Relaxed surfaces of BiV3O9 (C2221)

Miller indices refer to the conventional cell with roughly a = 9.1 Å, b = 12.0 Å, c = 7.7 Å. A slab's termination, or an adsorbate's site, needn't be the most stable one. Unless it was free, the lattice is the bulk crystal's, which may come from another functional.

A (110) slab (4 Bi, 36 O and 12 V atoms), relaxed in r2SCAN with the first 24 atoms held:
52
Lattice="7.4107 0 0 0 7.5213 0 0 0 27.0933" pbc="T T F"
O 6.929 7.246 10.449
O 3.481 5.641 10.888
V 2.879 4.001 11.032
V 3.184 7.281 11.43
O 4.326 3.206 11.674
V 6.007 3.761 11.709
O 1.661 3.936 12.111
O 4.549 0.275 12.267
O 6.827 2.419 12.28
O 1.822 7.346 12.322
O 6.342 5.102 12.65
Bi 6.736 0 12.664
O 1.069 1.341 14.443
Bi 0.674 3.761 14.43
O 5.589 3.586 14.771
O 2.862 4.036 14.826
O 0.584 6.18 14.814
O 5.75 0.175 14.982
V 1.404 0 15.385
O 3.085 6.966 15.419
V 4.227 3.52 15.663
V 4.531 0.24 16.062
O 3.93 1.88 16.206
O 0.482 3.486 16.644
O 3.079 1.133 7.209
Bi 2.615 3.823 7.424
O 0.278 4.067 7.513
O 4.899 3.968 7.678
O 2.679 5.918 7.718
O 0.382 7.218 7.895
V 3.338 7.417 8.225
O 5.046 7.046 8.276
V 6.362 3.615 8.409
O 6.429 1.922 8.695
V 6.612 0.16 8.848
O 2.402 3.445 9.488
O 2.939 0.534 9.861
O 6.424 4.254 10.071
O 0.987 0.493 17.023
O 4.471 4.294 17.232
O 5.008 7.205 17.605
V 0.799 3.92 18.245
O 0.982 5.683 18.398
V 1.049 7.376 18.684
O 2.365 3.285 18.817
V 4.073 3.656 18.868
O 7.029 3.457 19.199
O 2.512 0.207 19.416
O 4.732 2.157 19.375
O 7.133 0.306 19.58
Bi 4.795 0.062 19.669
O 4.332 4.894 19.884

A (110) slab (4 Bi, 36 O and 12 V atoms), relaxed in r2SCAN with the first 37 atoms held:
52
Lattice="7.4107 0 0 0 7.5213 0 0 0 27.0933" pbc="T T F"
O 3.079 1.133 5.959
Bi 2.615 3.823 6.174
O 0.278 4.067 6.263
O 4.899 3.968 6.428
O 2.679 5.918 6.468
O 0.382 7.218 6.645
O 5.046 7.046 7.026
V 3.338 7.417 6.975
V 6.362 3.615 7.159
O 6.429 1.922 7.445
V 6.612 0.16 7.598
O 2.402 3.445 8.238
O 2.939 0.534 8.611
O 6.424 4.254 8.821
O 6.929 7.246 9.199
O 3.481 5.641 9.638
V 2.879 4.001 9.782
V 3.184 7.281 10.18
O 4.326 3.206 10.424
V 6.007 3.761 10.459
O 1.661 3.936 10.861
O 4.549 0.275 11.017
O 6.827 2.419 11.03
O 1.822 7.346 11.072
Bi 6.736 0 11.414
O 6.342 5.102 11.4
O 1.069 1.341 13.193
Bi 0.674 3.761 13.18
O 5.589 3.586 13.521
O 2.862 4.036 13.576
O 0.584 6.18 13.564
O 5.75 0.175 13.732
V 1.404 0 14.135
O 3.085 6.966 14.169
V 4.227 3.52 14.413
V 4.531 0.24 14.812
O 3.93 1.88 14.956
O 0.497 3.539 15.324
O 0.982 0.494 15.777
O 4.47 4.293 15.987
O 5.007 7.206 16.358
V 0.781 3.927 16.951
O 0.943 5.682 17.166
V 1.033 7.379 17.437
O 2.336 3.286 17.534
V 4.048 3.654 17.613
O 6.998 3.424 17.866
O 4.694 2.155 18.138
O 2.5 0.195 18.17
O 7.123 0.322 18.334
Bi 4.779 0.059 18.419
O 4.295 4.889 18.634

A (110) slab with H added as an adsorbate (4 Bi, 1 H, 36 O and 12 V atoms, net moment 1 μB), relaxed in r2SCAN with the first 37 atoms held:
53
Lattice="7.4107 0 0 0 7.5213 0 0 0 27.0933" pbc="T T F"
O 3.079 1.133 5.959
Bi 2.615 3.823 6.174
O 0.278 4.067 6.263
O 4.899 3.968 6.428
O 2.679 5.918 6.468
O 0.382 7.218 6.645
O 5.046 7.046 7.026
V 3.338 7.417 6.975
V 6.362 3.615 7.159
O 6.429 1.922 7.445
V 6.612 0.16 7.598
O 2.402 3.445 8.238
O 2.939 0.534 8.611
O 6.424 4.254 8.821
O 6.929 7.246 9.199
O 3.481 5.641 9.638
V 2.879 4.001 9.782
V 3.184 7.281 10.18
O 4.326 3.206 10.424
V 6.007 3.761 10.459
O 1.661 3.936 10.861
O 4.549 0.275 11.017
O 6.827 2.419 11.03
O 1.822 7.346 11.072
Bi 6.736 0 11.414
O 6.342 5.102 11.4
O 1.069 1.341 13.193
Bi 0.674 3.761 13.18
O 5.589 3.586 13.521
O 2.862 4.036 13.576
O 0.584 6.18 13.564
O 5.75 0.175 13.732
V 1.404 0 14.135
O 3.085 6.966 14.169
V 4.227 3.52 14.413
V 4.531 0.24 14.812
O 3.93 1.88 14.956
O 0.63 3.435 15.346
O 0.991 0.337 15.818
O 4.367 4.416 15.943
O 5.04 7.3 16.389
V 0.728 3.853 16.963
O 1.467 5.436 17.135
V 1.205 7.154 17.445
V 4.816 4.095 17.638
O 6.564 3.931 17.683
O 1.551 2.602 17.856
H 2.531 2.533 17.976
O 4.211 2.62 18.126
O 2.617 0.137 18.239
Bi 4.771 0.066 18.446
O 7.266 7.336 18.355
O 4.422 5.443 18.613

A (110) slab with H added as an adsorbate (4 Bi, 1 H, 36 O and 12 V atoms, net moment 1 μB), relaxed in r2SCAN with the first 37 atoms held:
53
Lattice="7.4107 0 0 0 7.5213 0 0 0 27.0933" pbc="T T F"
O 3.079 1.133 5.959
Bi 2.615 3.823 6.174
O 0.278 4.067 6.263
O 4.899 3.968 6.428
O 2.679 5.918 6.468
O 0.382 7.218 6.645
O 5.046 7.046 7.026
V 3.338 7.417 6.975
V 6.362 3.615 7.159
O 6.429 1.922 7.445
V 6.612 0.16 7.598
O 2.402 3.445 8.238
O 2.939 0.534 8.611
O 6.424 4.254 8.821
O 6.929 7.246 9.199
O 3.481 5.641 9.638
V 2.879 4.001 9.782
V 3.184 7.281 10.18
O 4.326 3.206 10.424
V 6.007 3.761 10.459
O 1.661 3.936 10.861
O 4.549 0.275 11.017
O 6.827 2.419 11.03
O 1.822 7.346 11.072
Bi 6.736 0 11.414
O 6.342 5.102 11.4
O 1.069 1.341 13.193
Bi 0.674 3.761 13.18
O 5.589 3.586 13.521
O 2.862 4.036 13.576
O 0.584 6.18 13.564
O 5.75 0.175 13.732
V 1.404 0 14.135
O 3.085 6.966 14.169
V 4.227 3.52 14.413
V 4.531 0.24 14.812
O 3.93 1.88 14.956
O 0.635 3.54 15.362
O 0.936 0.455 15.771
O 4.447 4.324 15.976
O 4.998 7.234 16.378
V 0.842 4.021 16.956
O 1.401 5.672 17.177
V 1.107 7.364 17.435
V 4.922 3.901 17.649
O 2.123 3.115 17.728
O 6.684 4.036 17.711
H 2.273 2.173 17.967
O 2.518 0.482 18.148
O 4.7 2.266 18.141
O 7.132 0.16 18.304
Bi 4.774 0.136 18.426
O 4.385 5.074 18.651

A (110) slab (4 Bi, 36 O and 12 V atoms), relaxed in r2SCAN with the first 37 atoms held:
52
Lattice="7.4107 0 0 0 7.5213 0 0 0 27.0933" pbc="T T F"
O 3.079 1.133 5.959
Bi 2.615 3.823 6.174
O 0.278 4.067 6.263
O 4.899 3.968 6.428
O 2.679 5.918 6.468
O 0.382 7.218 6.645
O 5.046 7.046 7.026
V 3.338 7.417 6.975
V 6.362 3.615 7.159
O 6.429 1.922 7.445
V 6.612 0.16 7.598
O 2.402 3.445 8.238
O 2.939 0.534 8.611
O 6.424 4.254 8.821
O 6.929 7.246 9.199
O 3.481 5.641 9.638
V 2.879 4.001 9.782
V 3.184 7.281 10.18
O 4.326 3.206 10.424
V 6.007 3.761 10.459
O 1.661 3.936 10.861
O 4.549 0.275 11.017
O 6.827 2.419 11.03
O 1.822 7.346 11.072
Bi 6.736 0 11.414
O 6.342 5.102 11.4
O 1.069 1.341 13.193
Bi 0.674 3.761 13.18
O 5.589 3.586 13.521
O 2.862 4.036 13.576
O 0.584 6.18 13.564
O 5.75 0.175 13.732
V 1.404 0 14.135
O 3.085 6.966 14.169
V 4.227 3.52 14.413
V 4.531 0.24 14.812
O 3.93 1.88 14.956
O 0.57 3.489 15.318
O 1.001 0.372 15.805
O 4.434 4.378 15.951
O 5.027 7.286 16.381
V 0.786 3.914 16.941
O 1.613 5.502 17.09
V 1.25 7.173 17.423
O 1.603 2.786 17.698
V 4.895 4.111 17.651
O 6.629 4.144 17.736
O 2.617 0.227 18.245
O 4.463 2.624 18.173
O 7.295 7.319 18.31
Bi 4.75 0.064 18.448
O 4.375 5.417 18.621

A (110) slab (4 Bi, 36 O and 12 V atoms), relaxed in HSE06+D4 with the first 37 atoms held:
52
Lattice="7.4107 0 0 0 7.5213 0 0 0 27.0933" pbc="T T F"
O 3.079 1.133 5.959
Bi 2.615 3.823 6.174
O 0.278 4.067 6.263
O 4.899 3.968 6.428
O 2.679 5.918 6.468
O 0.382 7.218 6.645
O 5.046 7.046 7.026
V 3.338 7.417 6.975
V 6.362 3.615 7.159
O 6.429 1.922 7.445
V 6.612 0.16 7.598
O 2.402 3.445 8.238
O 2.939 0.534 8.611
O 6.424 4.254 8.821
O 6.929 7.246 9.199
O 3.481 5.641 9.638
V 2.879 4.001 9.782
V 3.184 7.281 10.18
O 4.326 3.206 10.424
V 6.007 3.761 10.459
O 1.661 3.936 10.861
O 4.549 0.275 11.017
O 6.827 2.419 11.03
O 1.822 7.346 11.072
Bi 6.736 0 11.414
O 6.342 5.102 11.4
O 1.069 1.341 13.193
Bi 0.674 3.761 13.18
O 5.589 3.586 13.521
O 2.862 4.036 13.576
O 0.584 6.18 13.564
O 5.75 0.175 13.732
V 1.404 0 14.135
O 3.085 6.966 14.169
V 4.227 3.52 14.413
V 4.531 0.24 14.812
O 3.93 1.88 14.956
O 0.573 3.483 15.306
O 0.996 0.354 15.791
O 4.43 4.367 15.941
O 5.021 7.278 16.361
V 0.774 3.9 16.917
O 1.578 5.49 17.068
V 1.245 7.152 17.396
V 4.892 4.113 17.632
O 1.592 2.795 17.666
O 6.615 4.1 17.698
O 2.615 0.202 18.199
O 4.432 2.671 18.171
O 7.317 7.312 18.279
Bi 4.721 0.034 18.416
O 4.393 5.426 18.595

A (001) slab (8 Bi, 72 O and 24 V atoms), relaxed in r2SCAN with the first 50 atoms held:
104
Lattice="7.4107 0 0 -3.5114 14.2994 0 0 0 29.6025" pbc="T T F"
O 6.827 1.267 11.58
O 1.366 8.417 11.58
O 4.326 1.872 12.366
O -1.135 9.022 12.366
O 2.431 4.052 12.646
O 4.381 11.202 12.646
V -1.234 5.033 12.681
O 0.128 5.925 12.746
V 0.715 12.183 12.681
O 2.078 13.075 12.746
V 6.007 1.838 12.921
Bi 2.624 6.267 12.921
V 0.546 8.988 12.921
Bi -2.837 13.416 12.921
O 1.661 1.435 13.096
O 3.611 8.585 13.096
V 2.879 2.515 13.161
O 4.811 5.87 13.196
V 4.829 9.665 13.161
O -0.65 13.02 13.196
O 6.416 3.469 13.476
O 0.955 10.618 13.476
O 6.342 0.897 14.262
O 0.881 8.046 14.262
O 3.481 2.659 14.801
O -1.98 9.809 14.801
O 2.534 5.883 15.34
O -2.928 13.032 15.34
O 5.034 5.277 16.127
O -0.427 12.427 16.127
V 3.184 2.116 16.441
O -0.482 3.097 16.406
V 5.134 9.266 16.441
O 1.468 10.247 16.406
O 1.822 1.225 16.507
O 3.771 8.375 16.507
Bi 6.736 0.883 16.682
V 3.354 5.312 16.682
Bi 1.275 8.033 16.682
V -2.108 12.461 16.682
V -0.93 4.635 16.922
O 0.289 5.714 16.857
V 1.02 11.784 16.922
O 2.238 12.864 16.857
O 4.549 1.28 16.957
O -0.912 8.429 16.957
O 2.945 3.681 17.237
O -2.517 10.831 17.237
O 3.019 6.253 18.023
O -2.443 13.403 18.023
O 2.612 2.443 7.205
O -2.967 14.034 8.193
O -0.325 3.813 8.51
O 2.688 4.989 8.455
O 3.275 7.996 8.546
O 4.375 11.094 8.529
O 5.229 5.966 8.603
O -0.65 12.607 8.574
V 2.808 3.038 8.67
O 1.403 10.541 8.749
V -2.361 12.716 9
V 3.577 6.272 9.072
O -1.355 8.91 9.082
V 4.421 9.417 9.127
O 4.341 2.739 9.189
Bi -0.317 1.593 9.291
V 0.856 12.053 9.34
O 2.007 13.164 9.293
V -0.841 5.108 9.389
Bi 0.784 8.508 9.39
O 0.381 6.228 9.563
O 1.582 2.257 9.764
O -2.483 13.046 10.62
O 3.406 6.275 10.71
O 4.034 9.509 10.655
O 6.021 4.57 10.972
O 0.407 11.702 11.02
O 6.035 4.526 18.626
O 0.526 11.719 18.655
O 6.848 1.413 18.877
O 1.318 8.558 18.945
O 4.411 8.19 19.733
O 2.829 12.62 19.774
O 2.474 0.651 19.916
O 0.67 5.842 20.039
O -2.02 10.914 20.146
V -0.652 4.927 20.216
V 1.366 11.984 20.162
Bi -2.46 13.134 20.236
Bi 3.454 6.419 20.264
V 6.617 1.767 20.496
V 1.12 8.783 20.581
O 4.902 1.816 20.838
V -2.169 9.337 20.796
O -0.173 3.36 20.941
O 5.52 5.733 21.023
O 1.594 10.49 20.981
O -0.501 8.645 21.105
O 0.52 13.112 21.144
V 3.601 0.631 21.152
O -0.128 0.527 21.368
O 2.128 7.763 21.438
O 4.498 9.399 22.194
O 2.853 0.897 22.522

A (011) slab (8 Bi, 72 O and 24 V atoms), relaxed in r2SCAN with the first 52 atoms held:
104
Lattice="8.9968 0 0 0 13.9751 0 0 0 29.2599" pbc="T T F"
O 0.132 1.753 11.718
V 8.746 8.607 11.726
O 3.137 6.523 11.751
O 3.36 0.809 11.87
O 6.243 1.114 12.007
O 4.366 8.928 12.013
V 4.749 1.878 12.131
O 1.361 12.996 12.079
O 4.498 11.691 12.272
O 7.252 8.398 12.471
O 1.138 8.394 12.805
V 2.313 0 13.045
Bi 7.886 0 13.045
V 2.186 6.988 13.045
Bi 5.61 6.988 13.045
O 1.138 5.581 13.285
O 7.252 5.578 13.619
O 4.498 2.284 13.818
O 1.361 0.979 14.011
V 4.749 12.098 13.959
O 4.366 5.047 14.077
O 6.243 12.861 14.083
O 3.36 13.166 14.221
O 3.137 7.452 14.34
V 8.746 5.369 14.364
O 0.132 12.223 14.372
O 7.635 1.559 14.92
V 4.248 3.643 14.896
O 4.631 10.764 14.888
O 7.859 9.821 15.039
O 8.864 3.965 15.183
O 5.86 8.032 15.249
O 1.744 10.125 15.177
V 0.251 10.889 15.301
O 0 6.728 15.442
O 2.754 3.434 15.641
O 5.636 3.431 15.975
Bi 1.111 2.024 16.215
V 6.684 2.024 16.215
Bi 3.387 9.012 16.215
V 6.811 9.012 16.215
O 5.636 0.617 16.455
O 2.754 0.614 16.789
O 0 11.295 16.987
V 0.251 7.134 17.129
O 8.864 0.083 17.247
O 5.86 9.991 17.181
O 1.744 7.898 17.252
O 7.859 8.202 17.39
V 4.248 0.405 17.534
O 7.635 2.489 17.509
O 4.631 7.259 17.541
O 0.258 0.89 6.599
V 1.225 1.065 7.831
O 0.514 7.941 7.836
O 1.561 13.604 8.507
O 7.758 5.919 8.586
O 7.984 11.708 8.757
O 5.613 4.285 8.864
O 1.718 5.772 8.924
V 0.321 6.762 8.867
O 0.671 2.265 8.993
O 5.8 13.245 9.282
V 6.751 5.034 9.739
V 6.712 12.063 9.837
O 5.678 10.572 10.106
Bi 0.758 11.86 10.144
Bi 3.389 4.991 10.183
O 2.791 10.539 10.403
O 0.018 7.397 10.528
V 0.369 2.935 10.63
O 7.923 3.928 10.559
O 5.884 5.98 10.865
O 1.788 3.786 11.034
O 8.83 10.121 11.084
V 4.281 10.336 11.141
O 4.633 3.245 11.223
O 7.752 12.647 11.203
O 0.134 5.767 18.037
O 3.253 10.339 18.057
V 8.779 12.651 18.119
O 6.286 5.226 18.226
O 4.332 12.865 18.176
O 1.386 3.031 18.395
V 4.867 6.077 18.63
O 4.516 1.614 18.732
O 3.425 5.083 18.701
O 7.289 12.448 18.857
Bi 7.888 4.02 19.077
Bi 5.256 11.126 19.116
O 1.18 12.415 19.154
V 2.214 10.924 19.423
V 2.253 3.977 19.52
O 1.302 9.742 19.978
O 6.216 3.239 20.336
O 5.17 6.746 20.267
V 4.819 2.25 20.393
O 1.115 4.726 20.396
O 3.486 11.278 20.503
O 3.259 3.093 20.674
O 6.059 9.383 20.753
O 5.013 1.07 21.424
V 5.724 7.947 21.428
O 4.757 8.122 22.661
